Relaxed structures: Fm-3m NaCl(100) on Cmce P(010)

6 cells of NaCl(100) on 6 of P(010), with [001] along [10-1]; the film is strained by +0.7% and −5.0% in the plane and +1.1% along its normal. The learned potential PET-MAD placed the film on the substrate, for up to three pairs of terminations. DFT then relaxed up to 6 Å on each side of the interface, with the rest of the substrate held and the rest of the film rigid, and the same atoms of each slab alone.

The interface (42 Cl, 42 Na and 120 P atoms), relaxed in r2SCAN+rVV10:
204
Lattice="3.2871 4.4837 0 -13.1486 8.9673 0 0 0 57.6" pbc="T T F"
P -0.008 0.436 6.989
P -1.651 1.893 6.996
P -6.582 4.92 6.989
P -3.295 4.92 6.989
P -0.008 4.92 6.989
P -8.226 6.376 6.996
P -4.939 6.376 6.996
P -1.651 6.376 6.996
P -9.87 9.404 6.989
P -6.582 9.404 6.989
P -11.513 10.86 6.996
P -8.226 10.86 6.996
P -1.651 2.674 9.086
P 1.636 2.674 9.086
P -3.296 4.137 9.081
P -0.009 4.137 9.081
P -8.225 7.158 9.086
P -4.938 7.158 9.086
P -1.651 7.158 9.086
P -9.87 8.621 9.081
P -6.583 8.621 9.081
P -3.296 8.621 9.081
P -8.225 11.642 9.086
P -9.87 13.105 9.081
P 0 1.855 12.301
P -4.931 4.871 12.301
P -1.644 4.871 12.301
P 1.644 4.871 12.301
P -6.574 6.339 12.301
P -3.287 6.339 12.301
P 0 6.339 12.301
P -11.505 9.354 12.301
P -8.218 9.354 12.301
P -4.931 9.354 12.301
P -9.861 10.822 12.301
P -6.574 10.822 12.301
P -3.287 2.629 14.412
P 0 2.629 14.412
P -4.931 4.097 14.412
P -1.644 4.097 14.412
P 1.644 4.097 14.412
P -9.861 7.112 14.412
P -6.574 7.112 14.412
P -3.287 7.112 14.412
P -11.505 8.58 14.412
P -8.218 8.58 14.412
P -4.931 8.58 14.412
P -9.861 11.596 14.412
P 0 0.387 17.631
P -1.644 1.855 17.631
P -6.574 4.871 17.631
P -3.287 4.871 17.631
P 0 4.871 17.631
P -8.218 6.339 17.631
P -4.931 6.339 17.631
P -1.644 6.339 17.631
P -9.861 9.354 17.631
P -6.574 9.354 17.631
P -11.505 10.822 17.631
P -8.218 10.822 17.631
P -1.644 2.629 19.742
P 1.644 2.629 19.742
P -3.287 4.097 19.742
P 0 4.097 19.742
P -8.218 7.112 19.742
P -4.931 7.112 19.742
P -1.644 7.112 19.742
P -9.861 8.58 19.742
P -6.574 8.58 19.742
P -3.287 8.58 19.742
P -8.218 11.596 19.742
P -9.861 13.064 19.742
P 0 1.855 22.96
P -4.931 4.871 22.96
P -1.644 4.871 22.96
P 1.644 4.871 22.96
P -6.574 6.339 22.96
P -3.287 6.339 22.96
P 0 6.339 22.96
P -11.505 9.354 22.96
P -8.218 9.354 22.96
P -4.931 9.354 22.96
P -9.861 10.822 22.96
P -6.574 10.822 22.96
P -3.287 2.629 25.071
P 0 2.629 25.071
P -4.931 4.097 25.071
P -1.644 4.097 25.071
P 1.644 4.097 25.071
P -9.861 7.112 25.071
P -6.574 7.112 25.071
P -3.287 7.112 25.071
P -11.505 8.58 25.071
P -8.218 8.58 25.071
P -4.931 8.58 25.071
P -9.861 11.596 25.071
P 0.014 0.335 28.276
P -1.636 1.805 28.268
P -6.571 4.767 28.274
P -3.278 4.783 28.258
P 0.015 4.802 28.264
P -8.218 6.238 28.275
P -4.932 6.249 28.259
P -1.639 6.268 28.251
P -9.857 9.285 28.29
P -6.579 9.254 28.296
P -8.205 10.745 28.292
P -11.488 10.773 28.294
P -1.63 2.565 30.386
P 1.654 2.588 30.409
P -3.288 4.026 30.375
P 0.001 4.051 30.385
P -8.221 7.006 30.39
P -4.921 6.999 30.379
P -1.628 7.021 30.369
P -9.842 8.498 30.399
P -6.568 8.466 30.408
P -3.286 8.481 30.39
P -8.219 11.535 30.402
P -9.845 13.022 30.391
Cl -2.171 3.577 33.711
Cl 1.649 4.297 33.708
Na -4.347 5.118 33.715
Na -0.532 5.812 33.708
Cl -6.53 6.628 33.709
Cl -2.71 7.352 33.711
Cl -10.951 9.544 33.749
Na 0.005 2.044 33.763
Na -8.733 8.104 33.819
Na -4.886 8.881 33.771
Cl -7.083 10.342 33.755
Na -9.3 11.778 33.813
Cl 0.01 2.084 36.547
Na -2.173 3.587 36.526
Na 1.653 4.325 36.526
Cl -4.352 5.094 36.527
Cl -0.528 5.829 36.525
Na -6.534 6.597 36.527
Na -2.707 7.335 36.526
Na -10.943 9.56 36.544
Na -7.09 10.326 36.546
Cl -8.733 8.084 36.571
Cl -4.891 8.838 36.55
Cl -9.299 11.803 36.568
Na 0.024 2.098 39.351
Cl -2.167 3.592 39.351
Cl 1.668 4.34 39.351
Na -4.358 5.087 39.351
Na -0.523 5.834 39.351
Cl -6.55 6.582 39.351
Cl -2.715 7.329 39.351
Na -8.741 8.076 39.351
Na -4.906 8.823 39.351
Cl -10.933 9.571 39.351
Cl -7.098 10.318 39.351
Na -9.289 11.813 39.351
Cl 0.024 2.098 42.158
Na -2.167 3.592 42.158
Na 1.668 4.34 42.158
Cl -4.358 5.087 42.158
Cl -0.523 5.834 42.158
Na -6.55 6.582 42.158
Na -2.715 7.329 42.158
Cl -8.741 8.076 42.158
Cl -4.906 8.823 42.158
Na -10.933 9.571 42.158
Na -7.098 10.318 42.158
Cl -9.289 11.813 42.158
Na 0.024 2.098 44.964
Cl -2.167 3.592 44.964
Cl 1.668 4.34 44.964
Na -4.358 5.087 44.964
Na -0.523 5.834 44.964
Cl -6.55 6.582 44.964
Cl -2.715 7.329 44.964
Na -8.741 8.076 44.964
Na -4.906 8.823 44.964
Cl -10.933 9.571 44.964
Cl -7.098 10.318 44.964
Na -9.289 11.813 44.964
Cl 0.028 2.097 47.756
Na -2.157 3.598 47.788
Na 1.678 4.346 47.788
Cl -4.355 5.086 47.756
Cl -0.52 5.833 47.756
Na -6.54 6.588 47.788
Na -2.705 7.335 47.788
Cl -8.737 8.075 47.756
Cl -4.902 8.822 47.756
Na -10.923 9.577 47.788
Na -7.088 10.324 47.788
Cl -9.285 11.811 47.756
Na 0.028 2.098 50.517
Na -4.355 5.087 50.517
Na -0.52 5.834 50.517
Na -8.738 8.076 50.517
Na -4.903 8.823 50.517
Na -9.286 11.812 50.517
Cl -2.164 3.591 50.631
Cl 1.671 4.338 50.631
Cl -6.547 6.58 50.631
Cl -2.712 7.327 50.631
Cl -10.929 9.569 50.631
Cl -7.094 10.316 50.631

The strained slab of Fm-3m NaCl(100) alone (42 Cl and 42 Na atoms), relaxed in r2SCAN+rVV10:
84
Lattice="3.2871 4.4837 0 -13.1486 8.9673 0 0 0 30.24" pbc="T T F"
Cl -2.167 3.59 6.649
Cl 1.666 4.335 6.656
Cl -6.55 6.579 6.652
Cl -2.714 7.327 6.652
Cl -10.934 9.569 6.655
Cl -7.099 10.314 6.651
Na 0.024 2.098 6.768
Na -4.359 5.086 6.764
Na -0.524 5.83 6.769
Na -8.745 8.071 6.765
Na -4.906 8.821 6.77
Na -9.291 11.806 6.77
Cl 0.022 2.094 9.521
Na -2.171 3.584 9.476
Na 1.665 4.332 9.485
Cl -4.359 5.083 9.52
Cl -0.527 5.828 9.522
Na -6.548 6.577 9.482
Na -2.716 7.327 9.482
Cl -8.742 8.072 9.518
Cl -4.907 8.82 9.521
Na -10.931 9.572 9.476
Na -7.099 10.314 9.479
Cl -9.29 11.81 9.522
Na 0.024 2.099 12.312
Cl -2.168 3.594 12.312
Cl 1.667 4.341 12.312
Na -4.359 5.089 12.312
Na -0.524 5.836 12.312
Cl -6.55 6.583 12.312
Cl -2.715 7.33 12.312
Na -8.742 8.078 12.312
Na -4.907 8.825 12.312
Cl -10.933 9.572 12.312
Cl -7.098 10.319 12.312
Na -9.29 11.814 12.312
Cl 0.024 2.099 15.118
Na -2.168 3.594 15.118
Na 1.667 4.341 15.118
Cl -4.359 5.089 15.118
Cl -0.524 5.836 15.118
Na -6.55 6.583 15.118
Na -2.715 7.33 15.118
Cl -8.742 8.078 15.118
Cl -4.907 8.825 15.118
Na -10.933 9.572 15.118
Na -7.098 10.319 15.118
Cl -9.29 11.814 15.118
Na 0.024 2.099 17.925
Cl -2.168 3.594 17.925
Cl 1.667 4.341 17.925
Na -4.359 5.089 17.925
Na -0.524 5.836 17.925
Cl -6.55 6.583 17.925
Cl -2.715 7.33 17.925
Na -8.742 8.078 17.925
Na -4.907 8.825 17.925
Cl -10.933 9.572 17.925
Cl -7.098 10.319 17.925
Na -9.29 11.814 17.925
Cl 0.028 2.098 20.716
Na -2.158 3.6 20.749
Na 1.677 4.347 20.749
Cl -4.355 5.087 20.716
Cl -0.52 5.835 20.716
Na -6.54 6.589 20.749
Na -2.705 7.336 20.749
Cl -8.738 8.076 20.716
Cl -4.903 8.824 20.716
Na -10.923 9.578 20.749
Na -7.088 10.325 20.749
Cl -9.286 11.813 20.716
Na 0.027 2.099 23.477
Na -4.355 5.088 23.477
Na -0.52 5.836 23.477
Na -8.738 8.077 23.477
Na -4.903 8.825 23.477
Na -9.286 11.814 23.477
Cl -2.164 3.592 23.592
Cl 1.671 4.34 23.592
Cl -6.547 6.582 23.592
Cl -2.712 7.329 23.592
Cl -10.93 9.571 23.592
Cl -7.095 10.318 23.592
